Relaxed surfaces of BaRuO3 (P63/mmc)

Miller indices refer to the conventional cell with roughly a = 5.8 Å, c = 14.3 Å. A slab's termination, or an adsorbate's site, needn't be the most stable one. Unless it was free, the lattice is the bulk crystal's, which may come from another functional.

A (10-10) slab with H added as an adsorbate (24 Ba, 1 H, 72 O and 24 Ru atoms, net moment 47 μB), relaxed in r2SCAN with the first 64 atoms held:
121
Lattice="11.4888 0 0 0 14.1237 0 0 0 25.7496" pbc="T T F"
O 2.872 10.681 6.766
O 8.617 10.681 6.766
Ba 0 11.006 6.761
Ba 5.744 11.006 6.761
Ru 0 7.274 7.139
Ru 5.744 7.274 7.139
O 1.556 8.173 7.082
O 4.188 8.173 7.082
O 7.301 8.173 7.082
O 9.933 8.173 7.082
O 1.49 12.973 7.641
O 4.254 12.973 7.641
O 7.235 12.973 7.641
O 9.999 12.973 7.641
O 0 5.716 8.096
O 5.744 5.716 8.096
Ru 2.872 9.241 8.14
Ru 8.617 9.241 8.14
Ru 2.872 11.927 8.286
Ru 8.617 11.927 8.286
Ba 2.872 1.1 8.383
Ba 8.617 1.1 8.383
Ba 2.872 5.614 8.425
Ba 8.617 5.614 8.425
O 0 1.147 8.484
O 5.744 1.147 8.484
O 1.528 10.494 8.987
O 4.217 10.494 8.987
O 7.272 10.494 8.987
O 9.961 10.494 8.987
O 1.344 3.497 9.242
O 4.4 3.497 9.242
O 7.088 3.497 9.242
O 10.145 3.497 9.242
O 2.872 8.088 9.794
O 8.617 8.088 9.794
Ru 0 4.821 9.936
Ru 5.744 4.821 9.936
Ru 0 2.206 9.954
Ru 5.744 2.206 9.954
Ba 0 12.896 9.987
Ba 5.744 12.896 9.987
Ba 0 8.509 10.081
Ba 5.744 8.509 10.081
O 2.872 12.944 10.081
O 8.617 12.944 10.081
O 1.467 5.933 10.678
O 4.278 5.933 10.678
O 7.211 5.933 10.678
O 10.022 5.933 10.678
O 1.466 1.161 10.889
O 4.278 1.161 10.889
O 7.21 1.161 10.889
O 10.023 1.161 10.889
O 0 3.619 11.53
O 5.744 3.619 11.53
Ru 2.872 7.052 11.512
Ru 8.617 7.052 11.512
Ba 2.872 10.58 11.555
Ba 8.617 10.58 11.555
Ba 2.872 3.519 11.694
Ba 8.617 3.519 11.694
Ru 2.872 14.114 11.737
Ru 8.617 14.114 11.737
O 5.75 10.689 11.717
O 0.002 10.605 11.758
O 1.468 8.147 12.437
O 4.279 8.232 12.359
O 7.221 8.236 12.355
O 10.042 8.163 12.435
O 1.465 12.99 12.56
O 4.273 12.993 12.564
O 7.209 13.004 12.569
O 10.022 12.984 12.556
O 2.906 5.857 13.142
Ba 0.002 1.43 13.163
Ba 5.739 1.461 13.168
Ba 11.47 5.762 13.162
O 8.591 5.859 13.153
Ba 5.746 5.838 13.254
Ru 0.007 9.268 13.292
Ru 5.758 9.281 13.285
Ru 5.746 11.893 13.315
Ru 11.485 11.861 13.328
O 2.883 1.041 13.449
O 8.62 1.029 13.452
O 1.355 10.538 14.002
O 10.145 10.546 14.011
O 4.406 10.565 14.007
O 7.097 10.569 14.005
O 9.955 3.434 14.247
O 1.513 3.456 14.244
O 7.264 3.439 14.268
O 4.197 3.482 14.271
O 5.751 8.218 14.758
Ba 2.864 12.692 14.815
Ba 8.622 12.684 14.823
Ru 2.843 4.909 14.938
Ru 8.613 4.874 14.949
Ba 2.96 8.224 14.852
Ba 8.597 8.186 14.883
Ru 2.863 2.214 15.108
Ru 8.615 2.185 15.107
O 11.436 8.337 15.08
O 0.001 12.777 15.141
O 5.737 12.797 15.152
H 0.223 7.422 15.27
O 1.429 5.995 15.527
O 4.22 5.949 15.61
O 7.237 5.921 15.608
O 10.016 5.926 15.562
Ru 0.002 0.219 16.095
Ru 5.734 0.237 16.102
O 1.565 1.109 16.149
O 7.308 1.108 16.154
O 9.939 1.123 16.172
O 4.201 1.176 16.173
O 8.624 3.632 16.475
O 2.827 3.672 16.47
Ba 5.721 3.974 16.482
Ba 11.481 3.951 16.465

A (10-10) slab with H added as an adsorbate (24 Ba, 1 H, 72 O and 24 Ru atoms, net moment 45 μB), relaxed in r2SCAN with the first 64 atoms held:
121
Lattice="11.4888 0 0 0 14.1237 0 0 0 25.7496" pbc="T T F"
O 2.872 10.681 6.766
O 8.617 10.681 6.766
Ba 0 11.006 6.761
Ba 5.744 11.006 6.761
Ru 0 7.274 7.139
Ru 5.744 7.274 7.139
O 1.556 8.173 7.082
O 4.188 8.173 7.082
O 7.301 8.173 7.082
O 9.933 8.173 7.082
O 1.49 12.973 7.641
O 4.254 12.973 7.641
O 7.235 12.973 7.641
O 9.999 12.973 7.641
O 0 5.716 8.096
O 5.744 5.716 8.096
Ru 2.872 9.241 8.14
Ru 8.617 9.241 8.14
Ru 2.872 11.927 8.286
Ru 8.617 11.927 8.286
Ba 2.872 1.1 8.383
Ba 8.617 1.1 8.383
Ba 2.872 5.614 8.425
Ba 8.617 5.614 8.425
O 0 1.147 8.484
O 5.744 1.147 8.484
O 1.528 10.494 8.987
O 4.217 10.494 8.987
O 7.272 10.494 8.987
O 9.961 10.494 8.987
O 1.344 3.497 9.242
O 4.4 3.497 9.242
O 7.088 3.497 9.242
O 10.145 3.497 9.242
O 2.872 8.088 9.794
O 8.617 8.088 9.794
Ru 0 4.821 9.936
Ru 5.744 4.821 9.936
Ru 0 2.206 9.954
Ru 5.744 2.206 9.954
Ba 0 12.896 9.987
Ba 5.744 12.896 9.987
Ba 0 8.509 10.081
Ba 5.744 8.509 10.081
O 2.872 12.944 10.081
O 8.617 12.944 10.081
O 1.467 5.933 10.678
O 4.278 5.933 10.678
O 7.211 5.933 10.678
O 10.022 5.933 10.678
O 1.466 1.161 10.889
O 4.278 1.161 10.889
O 7.21 1.161 10.889
O 10.023 1.161 10.889
O 0 3.619 11.53
O 5.744 3.619 11.53
Ru 2.872 7.052 11.512
Ru 8.617 7.052 11.512
Ba 2.872 10.58 11.555
Ba 8.617 10.58 11.555
Ba 2.872 3.519 11.694
Ba 8.617 3.519 11.694
Ru 2.872 14.114 11.737
Ru 8.617 14.114 11.737
O 5.754 10.678 11.726
O 11.482 10.683 11.724
O 4.272 8.248 12.327
O 1.459 8.227 12.352
O 7.206 8.216 12.365
O 10.018 8.224 12.361
O 1.466 13.012 12.57
O 4.273 12.993 12.556
O 7.205 13.009 12.579
O 10.023 13 12.567
Ba 0.009 1.442 13.162
Ba 5.739 1.438 13.16
O 2.91 5.928 13.196
O 8.611 5.882 13.17
Ba 0 5.835 13.259
Ba 5.728 5.819 13.268
Ru 5.741 9.264 13.288
Ru 11.474 9.272 13.289
Ru 5.742 11.882 13.326
Ru 11.487 11.888 13.322
O 8.631 1.038 13.434
O 2.912 1.076 13.438
O 7.08 10.547 14.017
O 1.34 10.56 14.005
O 4.397 10.557 14.003
O 10.14 10.559 14.008
O 1.474 3.455 14.24
O 7.276 3.411 14.256
O 9.973 3.438 14.26
O 4.285 3.529 14.298
O 5.7 8.174 14.74
Ba 2.83 8.205 14.787
O 11.487 8.202 14.755
Ba 2.874 12.694 14.8
Ba 8.618 12.691 14.827
Ba 8.605 8.149 14.858
Ru 2.815 4.762 14.997
Ru 8.615 4.849 14.961
Ru 8.635 2.178 15.106
Ru 2.89 2.307 15.113
O 0 12.79 15.161
O 5.733 12.773 15.171
O 1.526 5.918 15.616
O 7.202 5.87 15.602
O 9.988 5.911 15.612
O 4.201 5.962 15.897
Ru 0.049 0.235 16.092
Ru 5.726 0.223 16.092
O 7.314 1.082 16.132
O 9.963 1.108 16.145
O 1.597 1.157 16.119
O 4.23 1.225 16.153
O 8.625 3.613 16.498
Ba 5.841 3.818 16.497
Ba 11.472 3.951 16.495
O 2.843 3.642 16.602
H 3.825 6.049 16.783

A (10-10) slab with CH3 added as an adsorbate (24 Ba, 1 C, 3 H, 72 O and 24 Ru atoms, net moment 45 μB), relaxed in r2SCAN with the first 64 atoms held:
124
Lattice="11.4888 0 0 0 14.1237 0 0 0 25.7496" pbc="T T F"
O 2.872 10.681 6.766
O 8.617 10.681 6.766
Ba 0 11.006 6.761
Ba 5.744 11.006 6.761
Ru 0 7.274 7.139
Ru 5.744 7.274 7.139
O 1.556 8.173 7.082
O 4.188 8.173 7.082
O 7.301 8.173 7.082
O 9.933 8.173 7.082
O 1.49 12.973 7.641
O 4.254 12.973 7.641
O 7.235 12.973 7.641
O 9.999 12.973 7.641
O 0 5.716 8.096
O 5.744 5.716 8.096
Ru 2.872 9.241 8.14
Ru 8.617 9.241 8.14
Ru 2.872 11.927 8.286
Ru 8.617 11.927 8.286
Ba 2.872 1.1 8.383
Ba 8.617 1.1 8.383
Ba 2.872 5.614 8.425
Ba 8.617 5.614 8.425
O 0 1.147 8.484
O 5.744 1.147 8.484
O 1.528 10.494 8.987
O 4.217 10.494 8.987
O 7.272 10.494 8.987
O 9.961 10.494 8.987
O 1.344 3.497 9.242
O 4.4 3.497 9.242
O 7.088 3.497 9.242
O 10.145 3.497 9.242
O 2.872 8.088 9.794
O 8.617 8.088 9.794
Ru 0 4.821 9.936
Ru 5.744 4.821 9.936
Ru 0 2.206 9.954
Ru 5.744 2.206 9.954
Ba 0 12.896 9.987
Ba 5.744 12.896 9.987
Ba 0 8.509 10.081
Ba 5.744 8.509 10.081
O 2.872 12.944 10.081
O 8.617 12.944 10.081
O 1.467 5.933 10.678
O 4.278 5.933 10.678
O 7.211 5.933 10.678
O 10.022 5.933 10.678
O 1.466 1.161 10.889
O 4.278 1.161 10.889
O 7.21 1.161 10.889
O 10.023 1.161 10.889
O 0 3.619 11.53
O 5.744 3.619 11.53
Ru 2.872 7.052 11.512
Ru 8.617 7.052 11.512
Ba 2.872 10.58 11.555
Ba 8.617 10.58 11.555
Ba 2.872 3.519 11.694
Ba 8.617 3.519 11.694
Ru 2.872 14.114 11.737
Ru 8.617 14.114 11.737
O 0 10.683 11.72
O 5.744 10.684 11.735
O 1.464 8.218 12.358
O 4.272 8.231 12.368
O 7.217 8.232 12.368
O 10.025 8.217 12.359
O 4.281 12.992 12.527
O 7.208 12.991 12.527
O 1.469 12.998 12.586
O 10.02 12.998 12.585
Ba 0 1.437 13.169
Ba 5.744 1.411 13.224
O 2.872 5.876 13.171
O 8.615 5.876 13.171
Ba 0 5.832 13.27
Ba 5.744 5.854 13.262
Ru 0 9.266 13.296
Ru 5.745 9.302 13.306
Ru 0 11.878 13.323
Ru 5.745 11.926 13.317
O 2.846 1.064 13.43
O 8.643 1.063 13.431
O 1.341 10.552 14.005
O 4.407 10.61 14.031
O 7.082 10.61 14.031
O 10.149 10.552 14.005
O 1.54 3.428 14.277
O 4.213 3.42 14.28
O 7.275 3.419 14.281
O 9.948 3.428 14.277
O 0.001 8.2 14.762
O 5.745 8.242 14.776
Ba 2.952 12.722 14.849
Ba 8.537 12.722 14.848
Ba 2.875 8.175 14.864
Ba 8.614 8.175 14.864
Ru 2.88 4.865 14.965
Ru 8.608 4.865 14.965
O 5.745 13.115 14.957
Ru 2.864 2.155 15.116
Ru 8.625 2.155 15.117
O 0 12.738 15.184
O 1.494 5.898 15.617
O 4.253 5.925 15.603
O 7.235 5.925 15.603
O 9.993 5.898 15.617
O 4.028 0.918 16.046
O 7.463 0.917 16.049
Ru 0 0.172 16.12
O 1.509 1.126 16.184
O 9.982 1.128 16.184
Ru 5.745 0.399 16.366
O 2.881 3.601 16.481
O 8.609 3.602 16.481
Ba -0.001 3.922 16.498
Ba 5.744 3.98 16.517
C 5.743 1.259 18.299
H 4.838 1.849 18.48
H 6.645 1.853 18.481
H 5.744 0.45 19.033

A (10-10) slab (24 Ba, 72 O and 24 Ru atoms, net moment 46 μB), relaxed in r2SCAN with the first 64 atoms held:
120
Lattice="11.4888 0 0 0 14.1237 0 0 0 25.7496" pbc="T T F"
O 2.872 10.681 6.766
O 8.617 10.681 6.766
Ba 0 11.006 6.761
Ba 5.744 11.006 6.761
Ru 0 7.274 7.139
Ru 5.744 7.274 7.139
O 1.556 8.173 7.082
O 4.188 8.173 7.082
O 7.301 8.173 7.082
O 9.933 8.173 7.082
O 1.49 12.973 7.641
O 4.254 12.973 7.641
O 7.235 12.973 7.641
O 9.999 12.973 7.641
O 0 5.716 8.096
O 5.744 5.716 8.096
Ru 2.872 9.241 8.14
Ru 8.617 9.241 8.14
Ru 2.872 11.927 8.286
Ru 8.617 11.927 8.286
Ba 2.872 1.1 8.383
Ba 8.617 1.1 8.383
Ba 2.872 5.614 8.425
Ba 8.617 5.614 8.425
O 0 1.147 8.484
O 5.744 1.147 8.484
O 1.528 10.494 8.987
O 4.217 10.494 8.987
O 7.272 10.494 8.987
O 9.961 10.494 8.987
O 1.344 3.497 9.242
O 4.4 3.497 9.242
O 7.088 3.497 9.242
O 10.145 3.497 9.242
O 2.872 8.088 9.794
O 8.617 8.088 9.794
Ru 0 4.821 9.936
Ru 5.744 4.821 9.936
Ru 0 2.206 9.954
Ru 5.744 2.206 9.954
Ba 0 12.896 9.987
Ba 5.744 12.896 9.987
Ba 0 8.509 10.081
Ba 5.744 8.509 10.081
O 2.872 12.944 10.081
O 8.617 12.944 10.081
O 1.467 5.933 10.678
O 4.278 5.933 10.678
O 7.211 5.933 10.678
O 10.022 5.933 10.678
O 1.466 1.161 10.889
O 4.278 1.161 10.889
O 7.21 1.161 10.889
O 10.023 1.161 10.889
O 0 3.619 11.53
O 5.744 3.619 11.53
Ru 2.872 7.052 11.512
Ru 8.617 7.052 11.512
Ba 2.872 10.58 11.555
Ba 8.617 10.58 11.555
Ba 2.872 3.519 11.694
Ba 8.617 3.519 11.694
Ru 2.872 14.114 11.737
Ru 8.617 14.114 11.737
O 0 10.682 11.72
O 5.744 10.69 11.716
O 1.466 8.224 12.357
O 4.276 8.228 12.357
O 7.213 8.228 12.356
O 10.023 8.222 12.358
O 1.472 12.99 12.578
O 4.289 13.02 12.592
O 7.2 13.019 12.592
O 10.017 12.99 12.577
Ba 0 1.447 13.17
Ba 5.744 1.45 13.177
O 2.874 5.887 13.172
O 8.613 5.887 13.172
Ba 0 5.829 13.271
Ba 5.744 5.848 13.257
Ru 0 9.267 13.298
Ru 5.745 9.289 13.288
Ru 0 11.882 13.315
Ru 5.745 11.906 13.335
O 2.834 1.064 13.432
O 8.655 1.063 13.433
O 1.34 10.555 14.009
O 4.395 10.571 14.003
O 7.095 10.571 14.003
O 10.149 10.555 14.009
O 4.209 3.427 14.262
O 7.279 3.426 14.263
O 1.525 3.45 14.261
O 9.963 3.45 14.261
O 0.001 8.202 14.762
O 5.745 8.225 14.756
Ba 2.881 8.165 14.866
Ba 8.607 8.164 14.866
Ba 2.91 12.676 14.859
Ba 8.58 12.675 14.858
Ru 2.876 4.86 14.963
Ru 8.612 4.86 14.963
Ru 2.852 2.167 15.104
Ru 8.638 2.167 15.105
O 5.745 12.713 15.221
O 0 12.762 15.168
O 1.499 5.906 15.619
O 4.263 5.905 15.606
O 7.225 5.905 15.605
O 9.989 5.907 15.619
O 4.078 0.928 16.029
O 7.413 0.927 16.032
Ru 0 0.197 16.115
Ru 5.745 0.268 16.072
O 1.525 1.136 16.175
O 9.966 1.138 16.175
O 2.881 3.599 16.481
O 8.608 3.6 16.482
Ba -0.001 3.936 16.493
Ba 5.744 3.953 16.473

A (10-10) slab with H added as an adsorbate (24 Ba, 1 H, 72 O and 24 Ru atoms, net moment 45 μB), relaxed in r2SCAN with the first 64 atoms held:
121
Lattice="11.4888 0 0 0 14.1237 0 0 0 25.7496" pbc="T T F"
O 2.872 10.681 6.766
O 8.617 10.681 6.766
Ba 0 11.006 6.761
Ba 5.744 11.006 6.761
Ru 0 7.274 7.139
Ru 5.744 7.274 7.139
O 1.556 8.173 7.082
O 4.188 8.173 7.082
O 7.301 8.173 7.082
O 9.933 8.173 7.082
O 1.49 12.973 7.641
O 4.254 12.973 7.641
O 7.235 12.973 7.641
O 9.999 12.973 7.641
O 0 5.716 8.096
O 5.744 5.716 8.096
Ru 2.872 9.241 8.14
Ru 8.617 9.241 8.14
Ru 2.872 11.927 8.286
Ru 8.617 11.927 8.286
Ba 2.872 1.1 8.383
Ba 8.617 1.1 8.383
Ba 2.872 5.614 8.425
Ba 8.617 5.614 8.425
O 0 1.147 8.484
O 5.744 1.147 8.484
O 1.528 10.494 8.987
O 4.217 10.494 8.987
O 7.272 10.494 8.987
O 9.961 10.494 8.987
O 1.344 3.497 9.242
O 4.4 3.497 9.242
O 7.088 3.497 9.242
O 10.145 3.497 9.242
O 2.872 8.088 9.794
O 8.617 8.088 9.794
Ru 0 4.821 9.936
Ru 5.744 4.821 9.936
Ru 0 2.206 9.954
Ru 5.744 2.206 9.954
Ba 0 12.896 9.987
Ba 5.744 12.896 9.987
Ba 0 8.509 10.081
Ba 5.744 8.509 10.081
O 2.872 12.944 10.081
O 8.617 12.944 10.081
O 1.467 5.933 10.678
O 4.278 5.933 10.678
O 7.211 5.933 10.678
O 10.022 5.933 10.678
O 1.466 1.161 10.889
O 4.278 1.161 10.889
O 7.21 1.161 10.889
O 10.023 1.161 10.889
O 0 3.619 11.53
O 5.744 3.619 11.53
Ru 2.872 7.052 11.512
Ru 8.617 7.052 11.512
Ba 2.872 10.58 11.555
Ba 8.617 10.58 11.555
Ba 2.872 3.519 11.694
Ba 8.617 3.519 11.694
Ru 2.872 14.114 11.737
Ru 8.617 14.114 11.737
O 5.75 10.698 11.713
O 0.004 10.605 11.758
O 1.47 8.148 12.435
O 4.278 8.237 12.355
O 7.224 8.24 12.351
O 10.044 8.164 12.428
O 1.475 12.983 12.565
O 4.288 13.021 12.586
O 7.2 13.024 12.587
O 10.021 12.986 12.561
O 2.912 5.861 13.145
Ba 0 1.431 13.166
Ba 5.737 1.464 13.177
Ba 11.467 5.76 13.173
Ba 5.747 5.852 13.249
O 8.59 5.864 13.157
Ru 0.006 9.269 13.292
Ru 5.758 9.303 13.276
Ru 5.746 11.915 13.336
Ru 11.485 11.86 13.332
O 2.842 1.077 13.427
O 8.651 1.064 13.431
O 1.348 10.534 14.007
O 10.146 10.543 14.008
O 4.398 10.578 14.001
O 7.102 10.582 14.001
O 1.51 3.476 14.243
O 9.955 3.45 14.249
O 7.269 3.433 14.269
O 4.19 3.473 14.272
O 5.752 8.236 14.749
Ba 2.903 12.7 14.848
Ru 2.849 4.905 14.938
Ba 2.975 8.229 14.851
Ba 8.59 8.185 14.882
Ba 8.585 12.686 14.854
Ru 8.608 4.866 14.951
Ru 2.838 2.203 15.103
Ru 8.632 2.172 15.105
O 11.416 8.326 15.07
O 5.74 12.733 15.217
O 0.001 12.756 15.16
H 0.238 7.424 15.272
O 1.442 5.994 15.535
O 4.233 5.943 15.605
O 7.225 5.913 15.605
O 10.004 5.919 15.576
O 7.412 0.933 16.035
O 4.082 0.981 16.032
Ru 11.487 0.201 16.1
Ru 5.737 0.289 16.067
O 1.52 1.149 16.156
O 9.965 1.144 16.172
O 8.614 3.612 16.476
O 2.835 3.654 16.469
Ba 11.48 3.945 16.47
Ba 5.72 3.983 16.468

A (10-10) slab with H added as an adsorbate (24 Ba, 1 H, 72 O and 24 Ru atoms, net moment 43 μB), relaxed in r2SCAN with the first 64 atoms held:
121
Lattice="11.4888 0 0 0 14.1237 0 0 0 25.7496" pbc="T T F"
O 2.872 10.681 6.766
O 8.617 10.681 6.766
Ba 0 11.006 6.761
Ba 5.744 11.006 6.761
Ru 0 7.274 7.139
Ru 5.744 7.274 7.139
O 1.556 8.173 7.082
O 4.188 8.173 7.082
O 7.301 8.173 7.082
O 9.933 8.173 7.082
O 1.49 12.973 7.641
O 4.254 12.973 7.641
O 7.235 12.973 7.641
O 9.999 12.973 7.641
O 0 5.716 8.096
O 5.744 5.716 8.096
Ru 2.872 9.241 8.14
Ru 8.617 9.241 8.14
Ru 2.872 11.927 8.286
Ru 8.617 11.927 8.286
Ba 2.872 1.1 8.383
Ba 8.617 1.1 8.383
Ba 2.872 5.614 8.425
Ba 8.617 5.614 8.425
O 0 1.147 8.484
O 5.744 1.147 8.484
O 1.528 10.494 8.987
O 4.217 10.494 8.987
O 7.272 10.494 8.987
O 9.961 10.494 8.987
O 1.344 3.497 9.242
O 4.4 3.497 9.242
O 7.088 3.497 9.242
O 10.145 3.497 9.242
O 2.872 8.088 9.794
O 8.617 8.088 9.794
Ru 0 4.821 9.936
Ru 5.744 4.821 9.936
Ru 0 2.206 9.954
Ru 5.744 2.206 9.954
Ba 0 12.896 9.987
Ba 5.744 12.896 9.987
Ba 0 8.509 10.081
Ba 5.744 8.509 10.081
O 2.872 12.944 10.081
O 8.617 12.944 10.081
O 1.467 5.933 10.678
O 4.278 5.933 10.678
O 7.211 5.933 10.678
O 10.022 5.933 10.678
O 1.466 1.161 10.889
O 4.278 1.161 10.889
O 7.21 1.161 10.889
O 10.023 1.161 10.889
O 0 3.619 11.53
O 5.744 3.619 11.53
Ru 2.872 7.052 11.512
Ru 8.617 7.052 11.512
Ba 2.872 10.58 11.555
Ba 8.617 10.58 11.555
Ba 2.872 3.519 11.694
Ba 8.617 3.519 11.694
Ru 2.872 14.114 11.737
Ru 8.617 14.114 11.737
O 5.754 10.69 11.718
O 11.482 10.677 11.727
O 1.472 8.246 12.328
O 4.283 8.233 12.354
O 7.216 8.227 12.359
O 10.026 8.214 12.365
O 1.478 12.991 12.561
O 4.288 13.027 12.584
O 7.202 13.021 12.587
O 10.025 13.002 12.58
Ba 0.003 1.436 13.16
Ba 5.738 1.445 13.17
O 2.83 5.934 13.196
O 8.614 5.88 13.176
Ba 0.012 5.82 13.28
Ba 5.736 5.85 13.253
Ru 0.004 9.263 13.292
Ru 5.762 9.294 13.283
Ru 0.004 11.881 13.329
Ru 5.753 11.911 13.337
O 2.81 1.102 13.409
O 8.649 1.067 13.425
O 10.158 10.544 14.018
O 1.346 10.553 14.007
O 4.404 10.578 14.003
O 7.107 10.568 14.003
O 4.265 3.456 14.233
O 7.265 3.421 14.273
O 9.945 3.426 14.262
O 1.45 3.54 14.304
O 0.035 8.173 14.743
O 5.749 8.222 14.75
Ba 2.918 8.214 14.784
Ba 2.908 12.703 14.824
Ba 8.618 8.154 14.858
Ba 8.591 12.684 14.859
Ru 2.924 4.761 14.993
Ru 8.602 4.847 14.959
Ru 8.614 2.15 15.113
Ru 2.844 2.297 15.098
O 5.771 12.736 15.207
O 0.025 12.758 15.185
O 4.212 5.916 15.617
O 7.223 5.905 15.603
O 10.005 5.863 15.619
O 1.529 5.962 15.881
O 7.415 0.899 16.041
O 4.102 1.071 16.003
Ru 0.032 0.206 16.099
Ru 5.716 0.284 16.053
O 1.515 1.225 16.142
O 9.978 1.127 16.16
O 8.591 3.589 16.49
Ba 11.389 3.806 16.5
Ba 5.744 3.954 16.483
O 2.908 3.628 16.592
H 1.888 6.07 16.771

A (10-11) slab (18 Ba, 54 O and 18 Ru atoms, net moment 34 μB), relaxed in r2SCAN with the first 30 atoms held:
90
Lattice="5.7444 0 0 2.8722 14.9742 0 0 0 29.1644" pbc="T T F"
O 5.744 13.845 12.592
Ba 2.872 13.978 12.662
Ru 2.872 5.008 13.019
Ba 5.744 11.012 13.375
O 2.872 11.146 13.445
Ba 5.744 3.25 14.157
O 2.872 3.397 14.187
O 1.455 5.803 14.166
O 4.29 5.803 14.166
Ba 2.872 8.338 14.192
O 1.563 0.827 14.261
O 4.181 0.827 14.261
O 5.744 8.289 14.33
Ru 5.744 14.302 14.534
O 4.29 13.007 14.969
O 7.199 13.007 14.969
Ru 5.744 6.54 15.316
Ru 2.872 1.823 15.413
Ru 2.872 11.669 15.365
O 4.29 10.33 15.761
O 7.199 10.33 15.761
Ru 5.744 9.035 16.195
O 2.872 0.074 16.399
Ba 5.744 0.025 16.538
O 5.744 4.966 16.543
O 4.436 7.536 16.469
O 7.053 7.536 16.469
O 1.418 2.56 16.563
O 4.327 2.56 16.563
Ba 2.872 5.114 16.572
O 5.744 0.292 8.006
Ba 2.872 0.579 8.19
O 5.744 12.767 8.775
Ru 5.744 6.638 8.896
Ba 2.872 12.759 8.857
O 5.744 4.852 9.234
O 1.545 7.55 9.154
O 4.199 7.55 9.154
O 1.356 2.4 9.536
O 4.389 2.4 9.536
Ba 2.872 4.747 9.642
O 2.872 10.062 9.575
Ba 5.744 10.08 9.617
Ru 5.744 0.962 9.8
O 4.332 14.646 10.296
O 7.157 14.646 10.296
Ru 2.872 8.236 10.477
Ru 5.744 3.406 10.66
Ru 5.744 13.288 10.674
O 4.326 11.969 11.077
O 7.163 11.969 11.077
Ru 2.872 10.654 11.487
O 5.744 1.702 11.72
O 2.872 6.578 11.744
O 4.208 9.18 11.706
O 7.281 9.18 11.706
O 1.456 4.214 11.833
O 4.288 4.214 11.833
Ba 2.872 1.656 11.901
Ba 5.744 6.801 12.065
O 2.872 12.148 17.298
Ba 5.744 12.357 17.387
Ru 5.744 3.369 17.695
Ba 2.872 9.432 18.057
O 5.744 9.5 18.063
O 5.744 1.724 18.833
Ba 2.872 1.662 18.926
O 1.402 4.198 18.857
O 4.343 4.198 18.857
Ba 5.744 6.704 18.939
O 2.872 6.799 18.978
O 4.196 14.061 18.969
O 7.293 14.061 18.969
Ru 2.872 12.585 19.298
O 4.373 11.383 19.711
O 7.116 11.383 19.711
Ru 2.872 4.96 20.058
Ru 5.744 9.994 20.13
Ru 5.744 0.19 20.174
O 4.327 8.795 20.648
O 7.162 8.795 20.648
Ru 2.872 7.591 20.756
O 1.599 6.02 21.026
O 4.146 6.02 21.026
O 1.381 0.934 21.13
O 4.364 0.934 21.13
O 2.872 3.491 21.112
O 2.872 13.433 21.1
Ba 5.744 3.369 21.238
Ba 5.744 13.576 21.17
